Relaxed structures: amorphous Si65Al18Ti11Zr6 oxide

A learned potential made each cell by melting and quenching, and DFT then relaxed it at 0 K.

A cell of the glass, with its volume free (Al6O65Si22Ti4Zr2), relaxed in r2SCAN+rVV10:
99
Lattice="11.0911 0 0 0 11.0911 0 0 0 11.0911" pbc="T T T"
O 6.436 3.655 0.034
Ti 6.59 1.842 0.142
O 2.893 0.386 0.231
Si 0.719 8.598 0.391
O 4.42 5.253 0.467
O 9.309 3.215 0.662
O 10.399 5.506 0.727
O 3.596 8.591 0.701
O 8.058 9.245 0.725
Ti 2.894 4.437 1.013
O 1.175 7.253 1.226
O 0.849 9.906 1.301
Al 1.68 0.336 1.424
O 0.741 1.818 1.44
Al 10.141 2.091 1.652
Si 0.357 6.001 1.823
O 9.268 0.631 1.857
O 6.687 1.273 1.852
O 5.881 8.517 1.865
O 3.248 3.066 2.032
Si 4.321 8.663 2.119
Si 7.424 8.878 2.15
O 1.421 4.793 2.184
Si 7.901 0.595 2.686
O 3.787 7.349 2.936
O 8.114 7.658 2.9
O 4.077 10.008 3.029
O 7.482 10.187 3.118
O 2.28 0.757 3.17
Zr 1.601 2.846 3.257
O 10.934 6.369 3.311
O 10.442 2.748 3.389
Si 3.49 0.058 4.038
O 8.151 1.493 4.023
Al 7.598 6.913 4.341
O 7.966 5.268 4.431
Si 4.211 6.787 4.378
O 1.547 8.221 4.448
O 4.51 1.239 4.561
Si 9.476 2.219 4.607
O 5.814 7.03 4.604
Si 0.299 7.186 4.605
O 3.619 5.382 4.733
O 1.945 3.447 5.034
O 10.076 8.077 4.951
O 6.226 3.415 5.187
O 2.835 10.381 5.331
O 10.364 1.136 5.455
Si 7.608 4.237 5.598
O 3.885 7.97 5.554
Si 5.261 2.204 5.671
O 8.911 3.257 5.687
Si 2.468 8.843 5.657
O 0.664 6.281 5.934
O 7.639 7.897 5.907
Al 3.036 4.399 6.1
Al 5.811 8.137 6.099
O 8.278 10.617 6.152
O 5.738 9.84 6.262
Ti 9.281 8.655 6.416
Si 9.735 0.257 6.638
O 6.208 1.293 6.606
O 4.096 2.933 6.6
Si 6.759 10.895 6.846
O 10.519 9.971 6.897
O 7.507 4.998 7.025
O 1.805 8.478 7.085
O 3.69 5.518 7.388
Ti 0.626 7.124 7.567
O 5.742 7.27 7.61
O 9.854 7.361 7.61
O 9.368 1.084 7.968
O 1.927 3.588 7.988
Al 3.446 2.708 8.292
Si 4.587 6.404 8.353
O 7.141 10.788 8.417
Zr 7.705 6.26 8.566
O 3.266 1.084 8.735
O 1.06 5.93 8.788
Si 8.451 0.378 9.128
Si 1.153 4.343 9.205
O 5.761 5.626 9.334
O 3.731 7.261 9.409
O 4.39 3.506 9.485
O 8.05 7.995 9.491
O 4.028 9.856 9.549
O 10.748 3.896 9.615
O 9.328 10.292 9.775
O 8.562 5.181 9.932
Si 3.823 0.322 10.028
O 1.655 8.657 10.133
O 8.014 1.457 10.204
Si 3.283 8.595 10.201
Si 5.257 4.457 10.41
O 5.28 0.929 10.47
Si 8.92 8.903 10.504
O 1.992 4.174 10.582
Si 9.717 4.419 10.789
O 10.324 8.243 10.942

A cell of the glass, with its volume free (Al6O65Si22Ti4Zr2), relaxed in r2SCAN+rVV10:
99
Lattice="11.4645 0 0 0 11.4645 0 0 0 11.4645" pbc="T T T"
O 9.881 9.761 0.074
O 1.099 0.942 0.51
O 1.577 6.354 0.481
O 0.843 8.936 0.455
Si 2.048 7.907 0.655
O 9.214 0.555 0.788
O 10.385 6.977 1.11
Al 8.04 1.893 1.171
O 11.338 4.326 1.324
Si 7.178 8.338 1.291
Si 9.144 10.493 1.356
O 7.686 9.862 1.576
O 5.64 8.113 1.68
Ti 1.606 1.779 2.023
O 8.998 3.065 2.046
O 2.479 3.381 2.143
O 2.656 8.123 2.142
O 8.093 7.377 2.207
O 6.925 1.251 2.332
O 5.042 3.044 2.641
Si 9.625 6.954 2.555
O 10.127 10.418 2.64
O 2.732 0.664 2.845
Ti 10.359 3.843 2.771
Ti 4.285 8.415 2.772
O 0.095 2.06 2.991
Si 3.741 3.921 2.97
O 4.009 5.497 2.956
O 9.717 5.517 3.239
O 4.375 10.109 3.284
Si 6.04 2.007 3.422
O 10.299 8.016 3.602
Si 3.774 0.022 3.91
Si 10.544 9.571 3.973
O 5.003 1.009 4.231
O 4.522 7.538 4.393
O 0.643 9.841 4.378
O 6.966 2.833 4.462
O 3.56 3.889 4.711
Al 4.496 5.661 4.658
Al 0.094 2.1 4.77
O 10.957 3.766 4.768
O 6.15 5.335 4.965
O 9.607 10.025 5.206
O 2.903 11.061 5.212
O 10.336 1.068 5.323
O 1.706 2.095 5.372
Si 6.987 4.08 5.522
Si 1.72 10.031 5.59
Si 3.924 7.892 5.87
O 2.5 8.616 5.861
Si 2.647 3.229 5.979
O 8.515 4.45 5.953
Si 9.477 11.421 6.06
O 3.543 6.317 6.197
O 7.912 0.307 6.253
Zr 10.42 4.71 6.465
O 1.772 4.402 6.64
O 5.182 8.568 6.57
O 6.13 3.563 6.803
O 0.992 10.417 6.957
O 5.553 0.977 7.142
O 3.652 2.731 7.141
O 0.307 6.313 7.233
Al 2.082 5.969 7.326
Si 6.947 0.271 7.551
Si 5.188 2.506 7.552
O 10.04 11.208 7.567
O 10.816 3.485 7.936
O 10.636 8.727 8.005
Si 5.802 8.877 8.036
O 6.638 10.222 7.997
Si 11.228 10.204 8.009
O 9.388 5.894 8.178
Al 10.725 7.09 8.431
O 6.815 7.719 8.569
O 2.783 6.743 8.734
O 7.58 1.04 8.834
O 8.003 3.6 8.825
O 4.487 8.847 8.979
O 5.548 2.671 9.139
Si 8.673 4.96 9.329
Si 11.013 3.422 9.544
O 0.263 10.647 9.481
Si 7.119 2.429 9.57
Si 3.815 7.531 9.695
Si 6.656 7.048 10.046
O 10.728 1.935 10.055
O 0.846 4.222 10.122
O 7.616 5.776 10.199
O 5.098 6.625 10.189
O 11.019 7.038 10.157
O 9.908 4.456 10.297
Zr 11.063 0.252 10.963
O 3.178 8.173 11.018
O 7.383 2.404 11.131
O 7.237 8.082 11.159
Ti 0.154 5.428 11.387
Al 10.809 8.255 11.423

A cell of the glass, with its volume free (Al6O65Si22Ti4Zr2), relaxed in r2SCAN+rVV10:
99
Lattice="11.175 0 0 0 11.175 0 0 0 11.175" pbc="T T T"
Si 3.457 5.407 0.022
O 11.073 1.42 0.087
Ti 6.534 10.437 0.098
Si 0.993 0.274 0.205
O 8.877 6.002 0.164
O 4.443 6.661 0.157
O 11.116 7.756 0.244
O 4.391 4.116 0.397
O 6.141 8.801 0.427
Si 5.979 4.281 0.568
Si 7.642 1.602 0.926
O 6.616 2.834 0.865
O 2.212 5.654 1.025
Al 4.892 7.905 1.229
Ti 9.928 6.853 1.272
Zr 1.247 8.9 1.328
Si 0.99 4.629 1.423
O 7.02 0.235 1.577
O 8.997 2.03 1.657
O 3.25 8.724 1.67
O 1.134 10.835 1.703
O 6.364 5.233 1.837
O 10.951 5.548 2.016
O 8.99 8.164 2.22
O 1.494 3.525 2.422
O 5.24 8.261 2.917
O 0.585 8.196 3.01
O 8.444 4.164 3.068
Si 9.092 2.666 3.165
Si 3.92 9.131 3.211
O 3.883 10.766 3.194
Si 7.163 5.132 3.267
O 7.697 6.562 3.724
Si 8.474 7.962 3.738
O 10.508 2.501 3.808
O 7.929 1.823 3.958
Al 1.035 2.894 3.976
O 2.158 1.542 4.192
O 4.863 1.741 4.22
Si 3.543 0.789 4.269
O 6.141 4.632 4.45
O 7.506 9.066 4.407
O 3.099 8.67 4.497
Si 0.217 8.112 4.582
O 9.789 7.934 4.725
Ti 6.502 1.588 4.937
O 1.059 4.174 5.169
O 0.937 6.893 5.333
O 0.684 9.598 5.261
O 9.142 10.75 5.6
Al 2.455 9.67 5.743
Si 7.772 9.964 5.721
O 6.478 11.045 5.729
O 3.577 11.133 5.755
Si 6.586 4.423 6.014
O 8.156 4.9 5.987
Si 0.896 5.438 6.095
O 6.479 2.804 6.258
Al 10.709 10.605 6.303
O 0.061 1.042 6.688
O 10.629 5.463 6.924
Si 9.257 4.665 7.139
O 7.739 9.099 7.096
O 9.507 3.081 7.2
O 5.865 5.157 7.247
O 2.107 5.464 7.185
Ti 5.029 0.064 7.297
O 2.447 9.18 7.372
O 10.828 9.646 7.725
Si 10.397 1.855 7.768
O 5.01 9.534 7.771
O 6.524 0.761 8.179
O 9.256 0.819 8.419
O 3.791 7.207 8.425
Si 3.638 8.804 8.363
O 3.827 0.634 8.513
O 8.425 5.186 8.506
Si 2.478 6.212 8.552
Si 7.804 8.565 8.629
Al 6.615 5.766 8.674
O 0.167 2.477 8.938
O 6.683 7.461 8.899
Si 7.838 0.46 9.037
O 1.239 7.123 9.032
O 9.206 8.013 9.17
Zr 11.105 8.586 9.266
O 7.595 10.019 9.518
O 2.942 5.152 9.684
O 3.354 9.541 9.808
Si 3.625 11.166 10
Al 8.533 4.757 10.237
O 6.68 4.807 10.296
O 9.322 3.266 10.391
Si 10.87 2.816 10.461
O 7.76 1.023 10.562
O 0.602 10.051 10.604
O 5.022 0.106 10.805
O 2.437 0.73 10.785
O 0.543 3.992 11.151

A cell of the glass, with its volume free (Al6O63Si22Ti3Zr2), relaxed in r2SCAN+rVV10:
96
Lattice="10.9424 0 0 0 10.9424 0 0 0 10.9424" pbc="T T T"
Si 10.729 10.494 0.152
Zr 8.056 1.717 0.692
O 1.198 9.976 0.767
O 2.335 4.535 0.888
Si 3.859 1.212 0.977
O 4.653 2.637 0.952
O 4.967 8.615 0.953
O 9.789 0.384 1.194
O 2.312 1.747 1.179
O 7.13 3.235 1.447
Si 1.86 3.236 1.688
O 0.259 3.447 1.772
Si 5.63 3.423 1.997
O 4.509 0.248 2.148
O 1.362 7.447 2.053
Si 1.308 9.056 2.084
O 5.248 4.941 2.204
Al 4.441 9.08 2.532
O 7.52 0.463 2.558
Al 9.273 0.445 2.946
O 2.713 9.294 2.897
O 9.403 2.171 2.988
Si 10.164 3.563 3.023
O 9.093 4.773 3.001
O 0.055 9.656 3.028
O 2.479 3.373 3.212
Al 5.898 0.62 3.264
O 5.49 2.495 3.383
O 4.235 7.352 3.392
Al 5.451 6.033 3.518
Al 2.412 7.332 3.504
O 5.644 9.622 3.757
O 7.122 6.338 3.935
O 0.171 3.872 4.342
Si 8.509 5.605 4.284
Si 1.741 4.201 4.407
O 2.218 5.78 4.397
O 9.728 10.865 4.614
O 9.746 6.578 4.719
O 1.168 8.062 4.7
Si 0.169 9.68 4.685
O 4.812 4.96 4.847
O 5.581 0.754 5.062
O 1.319 10.71 5.158
Zr 4.675 2.708 5.388
Ti 5.426 9.963 5.527
O 8.321 4.594 5.553
Si 10.871 7.335 5.571
O 8.713 1.992 5.653
O 2.478 3.835 5.791
O 10.24 8.834 5.819
Si 9.055 0.48 6.046
O 3.252 1.437 5.987
O 3.697 9.843 5.969
Ti 3.583 5.405 6.052
Si 2.521 0.044 6.215
O 6.372 2.952 6.259
Si 7.937 3.242 6.329
O 7.729 10.566 6.392
O 0.521 6.472 6.798
O 6.072 8.628 6.876
O 4.055 6.923 6.955
O 10.163 0.466 7.223
O 4.384 4.192 7.225
O 1.813 10.895 7.684
Si 5.322 7.484 7.801
Al 7.087 9.803 7.827
O 8.343 3.239 7.882
O 6.464 6.361 8.114
Si 0.303 10.735 8.237
O 10.884 9.162 8.404
O 5.746 10.729 8.37
Ti 0.223 5.988 8.575
O 4.804 2.132 8.717
O 10.561 4.317 8.743
Si 4.551 3.702 8.772
O 8.2 9.046 8.828
Si 9.092 3.777 9.199
O 9.821 6.983 9.178
O 4.864 8.127 9.218
Si 9.64 8.575 9.295
Si 5.341 0.824 9.514
O 3.188 4.18 9.474
O 5.766 4.368 9.584
Si 6.773 5.63 9.56
O 0.1 0.401 9.741
O 1.573 6.159 9.736
O 8.237 5.036 9.758
O 9.186 2.641 10.319
O 6.663 1.049 10.446
O 4.092 0.446 10.51
Si 2.742 5.344 10.514
O 6.439 6.705 10.722
Si 5.019 7.523 10.749
O 9.874 9.144 10.793
O 3.854 6.417 10.913

A cell of the glass, with its volume free (Al6O65Si22Ti4Zr2), relaxed in r2SCAN+rVV10:
99
Lattice="11.1088 0 0 0 11.1088 0 0 0 11.1088" pbc="T T T"
Si 6.835 2.728 0.06
O 10.239 7.154 0.1
O 5.333 2.603 0.68
O 0.9 5.173 0.667
Al 1.932 9.13 0.69
Si 2.511 5.169 0.833
Si 3.777 2.475 1.058
Si 10.713 6.028 1.168
O 8.573 8.994 1.194
O 7.94 2.666 1.251
Si 7.224 9.864 1.446
O 9.488 5.061 1.45
O 2.996 3.77 1.553
O 3.424 9.251 1.603
O 3.149 6.329 1.716
O 0.591 9.34 1.816
O 3.559 1.216 2.005
O 7.542 0.099 2.248
O 6.034 9.07 2.189
Al 8.377 4.092 2.266
O 10.349 0.508 2.534
O 0.082 6.868 2.469
Si 4.51 9.179 2.723
O 6.926 4.842 2.842
Si 0.291 10.404 2.946
Ti 8.763 1.198 2.958
O 1.669 0.012 3.416
Si 3.181 0.544 3.432
Al 3.483 6.285 3.4
O 9.043 3.084 3.633
O 4.387 7.849 3.735
O 4.266 10.467 3.728
Si 5.845 4.192 3.833
O 4.438 4.908 3.82
O 6.085 2.573 3.921
O 11.022 4.83 3.904
Si 0.464 6.383 3.953
O 2.011 6.354 4.295
O 10.697 9.784 4.297
O 8.299 8.448 4.544
O 3.224 1.722 4.554
O 8.414 0.843 4.703
Ti 10.47 3.596 5.013
O 10.696 7.274 4.996
Si 9.843 8.641 5.015
O 0.68 2.407 5.235
O 6.387 4.382 5.441
Zr 7.382 2.335 5.483
Al 4.651 8.235 5.471
Si 2.149 1.888 5.75
O 5.997 9.333 5.773
O 5.728 6.889 6.021
O 3.057 8.325 6.031
O 8.158 6.255 6.177
Ti 7.371 8.323 6.157
O 1.934 0.372 6.32
O 8.898 3.548 6.267
O 10.939 4.915 6.424
Si 6.663 5.645 6.382
O 9.396 9.014 6.608
O 2.704 2.859 6.916
Al 9.21 5.123 7.063
O 6.613 1.857 7.243
O 1.016 7.135 7.476
Si 2.428 7.968 7.458
Si 0.376 5.687 7.816
Si 1.609 10.908 7.774
O 6.87 5.023 7.888
O 0.02 10.925 8.043
O 7.11 8.06 8.061
O 2.172 9.456 8.122
O 8.421 0.236 8.186
O 3.489 7.071 8.241
Ti 9.604 10.017 8.198
Si 6.992 0.939 8.504
O 9.992 5.78 8.471
O 1.37 4.665 8.571
O 5.904 10.852 8.642
O 2.322 0.921 8.786
Zr 2.813 3.379 8.811
O 4.74 3.794 8.792
Si 5.958 4.736 9.223
Si 6.47 7.619 9.456
O 5.495 6.269 9.634
O 9.481 9.161 9.758
O 7.073 1.705 9.935
Al 3.514 6.898 9.949
O 5.224 8.611 9.9
Si 5.472 10.215 10.059
Si 2.714 0.514 10.337
O 6.868 4.19 10.427
O 3.189 5.18 10.449
O 7.644 7.414 10.528
O 4.179 11.008 10.519
O 2.94 2.129 10.74
O 2.317 7.874 10.673
Si 9.03 8.166 10.971
O 1.639 10.713 10.994
O 6.688 10.338 11.092

A cell of the glass, with its volume free (Al6O65Si22Ti4Zr2), relaxed in r2SCAN+rVV10:
99
Lattice="10.8768 0 0 0 10.8768 0 0 0 10.8768" pbc="T T T"
Si 5.547 6.619 0.028
O 5.708 5.01 0.05
Si 10.591 6.607 0.093
O 3.95 6.892 0.229
Al 8.168 0.4 0.308
Ti 4.767 0.722 0.27
Si 0 1.749 0.345
O 10.16 8.117 0.329
Al 0.045 9.634 0.32
O 3.054 0.272 0.372
O 9.937 0.36 0.562
O 10.154 3.135 0.649
O 1.211 6.238 0.621
O 9.52 5.694 0.891
O 5.173 2.471 0.992
O 6.173 7.599 1.187
O 5.397 10.231 1.378
O 1.109 1.576 1.517
Si 9.342 4.232 1.503
Si 2.048 0.227 1.647
O 7.819 3.886 1.669
O 1.147 9.805 1.661
O 7.491 1.112 1.92
Al 6.597 2.773 1.963
Si 5.425 8.745 2.058
O 3.889 8.266 2.4
O 2.91 0.545 2.98
O 10.077 4.305 3
O 2.523 5.828 3.047
O 8.662 10.032 3.248
O 5.049 6.042 3.264
Si 3.672 6.967 3.339
Si 8.133 0.667 3.397
O 6.21 8.763 3.472
O 2.151 3.12 3.6
O 5.952 3.183 3.575
O 9.379 1.666 3.682
Si 2.641 1.608 4.145
O 9.726 7.657 4.093
Si 2.333 4.687 4.186
O 7.822 5.443 4.242
Zr 10.746 2.852 4.373
O 6.984 0.896 4.538
Zr 9.747 5.782 4.516
Si 9.155 9.126 4.539
Ti 6.056 5.365 4.589
O 0.826 4.803 4.829
O 3.289 7.571 4.786
O 1.204 1.316 4.923
O 4.01 1.694 4.954
Ti 5.743 2.162 5.027
Si 6.276 8.507 5.07
O 3.609 4.671 5.176
O 10.304 9.924 5.259
O 7.809 8.893 5.448
O 6.035 6.927 5.499
O 2.386 9.971 5.574
O 9.449 3.749 5.7
O 5.019 9.35 5.679
Si 3.473 8.829 5.818
Al 0.829 10.648 5.904
O 6.072 3.72 6.057
O 9.92 5.864 6.861
Al 3.372 4.618 6.953
Si 9.044 4.472 7.118
O 2.102 5.735 7.148
O 3.082 2.955 7.319
O 7.602 5.209 7.299
O 3.237 8.197 7.288
O 0.345 0.452 7.403
O 5.026 1.11 7.384
O 0.598 7.843 7.485
Si 6.205 4.421 7.574
O 4.822 5.141 7.816
Si 2.086 7.189 7.797
O 7.578 1.165 7.852
O 6.532 9.618 7.873
Si 10.166 7.075 8.035
Si 6.22 0.289 8.159
Si 3.688 1.77 8.189
O 8.872 7.992 8.181
O 9.151 3.348 8.274
O 2.683 0.546 8.456
O 6.562 3.362 8.742
Si 1.089 0.411 8.815
Si 7.908 2.428 8.836
Ti 7.419 8.601 9.119
O 10.411 6.209 9.378
O 2.219 7.02 9.367
O 6.294 7.244 9.579
O 5.81 0.311 9.74
O 0.609 1.706 9.738
O 4.18 2.291 9.651
O 0.785 9.981 9.683
O 8.073 1.89 10.31
O 7.9 9.739 10.415
O 2.996 4.558 10.517
Al 4.529 3.735 10.628
Si 2.602 6.112 10.638
